Relaxed structures from a DFT study of the aqueous cleavage of the Si-H bond of Si(SiH3)(CH3)(OH)-H (a cluster model of silicon with carbon) by HF2⁻; 3 further explicit waters

They can include metastable forms and fragments. Learned potentials proposed many of the starting structures.

The reactants' complex (1 C, 2 F, 15 H, 4 O and 2 Si atoms, charge -1, singlet), relaxed in B3LYP-D4 in a continuum of water:
24
pbc="F F F"
C -2.728 -0.129 1.178
Si -1.839 0.067 -0.444
O -0.235 0.356 -0.086
Si -2.005 -1.855 -1.793
H -2.395 1.23 -1.197
F 3.853 0.728 -0.468
F 3.246 0.713 1.736
O 1.32 -1.265 1.651
O 1.651 0.426 -1.951
O 0.944 2.236 1.661
H -2.609 0.776 1.796
H -3.805 -0.293 1.006
H -2.332 -0.991 1.738
H 0.437 0.403 -0.827
H -3.421 -2.125 -2.167
H -1.484 -3.052 -1.075
H -1.223 -1.701 -3.05
H 3.575 0.723 0.605
H 2.056 -0.628 1.764
H 0.698 -0.782 1.068
H 2.488 0.565 -1.444
H 1.579 1.194 -2.539
H 1.799 1.765 1.76
H 0.429 1.638 1.079

The products' complex (1 C, 2 F, 15 H, 4 O and 2 Si atoms, charge -1, singlet), relaxed in B3LYP-D4 in a continuum of water:
24
pbc="F F F"
C -1.971 2.808 -1.022
Si -0.841 1.518 -0.333
O 0.402 1.276 -1.36
Si -1.93 -0.466 0.32
H -0.818 -1.884 -2.709
F -0.209 2.126 1.068
F 2.282 -0.212 -0.639
O 1.646 -2.685 -0.162
O 1.574 -2.045 2.593
O 2.254 0.594 1.859
H -2.779 3.038 -0.309
H -1.415 3.736 -1.236
H -2.428 2.451 -1.958
H -0.126 -1.689 -2.458
H -2.829 -0.935 -0.768
H -2.763 -0.214 1.528
H -0.965 -1.55 0.633
H 1.159 0.648 -1.098
H 1.874 -1.741 -0.395
H 0.738 -2.805 -0.48
H 1.556 -2.385 1.672
H 1.786 -1.093 2.467
H 2.313 0.314 0.905
H 1.49 1.193 1.883

An intermediate (1 C, 2 F, 15 H, 4 O and 2 Si atoms, charge -1, singlet), relaxed in B3LYP-D4 in a continuum of water:
24
pbc="F F F"
C -1.606 -0.205 1.011
Si -0.119 -1.36 1.096
O 0.984 -0.064 0.164
Si 0.185 -2.942 -0.626
H 0.888 -1.211 2.182
F 3.274 -0.579 -0.011
F -0.945 -2.611 2.054
O 0.78 2.434 1.201
O -0.038 0.854 -2.256
O -0.751 3.178 -0.956
H -1.724 0.212 -0.001
H -1.461 0.645 1.698
H -2.538 -0.718 1.291
H 0.648 0.186 -0.73
H 0.621 -2.369 -1.933
H -1.063 -3.716 -0.898
H 1.217 -3.956 -0.253
H 2.19 -0.339 0.061
H 1.658 2.843 1.179
H 0.919 1.501 0.885
H -0.825 0.339 -2.49
H -0.387 1.693 -1.865
H -0.23 2.984 -0.136
H -1.676 3.2 -0.666
